Relaxed point defects in CdMg2Se3 (Cmc21)

Each is one defect in a periodic cell, named by the atoms that it adds and removes. Nearby atoms may have rearranged, and its site needn't be the most stable one. Unless it was free, the lattice is the bulk crystal's, which may come from another functional.

One Mg vacancy (Cd12Mg23Se36), relaxed in r2SCAN:
71
Lattice="6.3845 -11.0579 0 6.3845 11.0579 0 12.7689 0 13.8232" pbc="T T T"
Cd 6.197 -1.06 0.226
Se 5.701 1.664 0.179
Mg 8.284 2.553 0.243
Se 4.694 2.223 2.321
Se 8.646 -4.972 2.524
Se 8.629 9.752 2.505
Se 10.635 -1.215 2.563
Se 12.889 2.381 2.589
Se 6.515 6.096 2.574
Se 10.668 6.138 2.563
Se 6.48 -1.407 2.846
Se 8.727 2.479 2.762
Mg 8.655 -9.928 3.164
Mg 10.791 -6.199 3.182
Cd 12.805 -2.457 3.439
Cd 12.841 4.889 3.446
Mg 8.664 -2.589 3.465
Mg 10.814 1.179 3.48
Mg 8.608 4.935 3.491
Mg 10.657 8.523 3.488
Cd 6.702 1.075 3.703
Se 10.64 -6.241 5.819
Se 15.032 1.185 5.811
Se 8.656 -2.551 6.043
Se 12.801 -2.418 6.107
Se 10.675 1.161 6.052
Se 8.598 4.89 6.057
Se 12.805 4.949 6.117
Se 10.594 8.527 6.057
Se 12.829 -9.822 6.335
Cd 12.753 -4.97 6.876
Mg 14.937 -1.192 6.866
Cd 12.883 2.401 6.884
Mg 8.655 2.483 6.912
Mg 16.977 2.478 6.855
Mg 14.99 6.073 6.875
Cd 12.824 9.645 6.908
Mg 10.675 -1.244 6.953
Mg 10.661 6.122 6.962
Se 14.931 -1.145 9.446
Se 16.837 2.568 9.435
Se 14.968 -8.516 9.5
Se 12.723 -4.963 9.538
Se 16.95 -4.864 9.529
Se 10.547 -1.173 9.52
Se 14.937 6.203 9.461
Se 19.13 -1.308 9.589
Cd 19.078 1.289 9.557
Se 12.74 2.397 9.554
Cd 12.762 -2.418 10.336
Mg 14.863 -6.097 10.407
Mg 16.948 -2.434 10.391
Mg 10.605 1.23 10.439
Cd 12.773 4.936 10.378
Mg 14.9 8.6 10.44
Mg 14.845 1.223 10.501
Mg 16.973 4.973 10.487
Se 19.08 -6.065 13.022
Se 16.931 -2.422 12.964
Se 21.124 -2.337 13.017
Se 14.894 1.265 13.009
Se 23.082 1.276 13.004
Se 16.87 4.883 12.99
Se 21.241 4.892 12.979
Se 19.055 8.725 12.985
Cd 19.059 -8.66 13.707
Mg 21.254 -4.853 13.748
Mg 14.818 -1.139 13.731
Cd 18.992 6.17 13.698
Mg 16.949 -4.877 13.796
Mg 23.291 -1.17 13.795
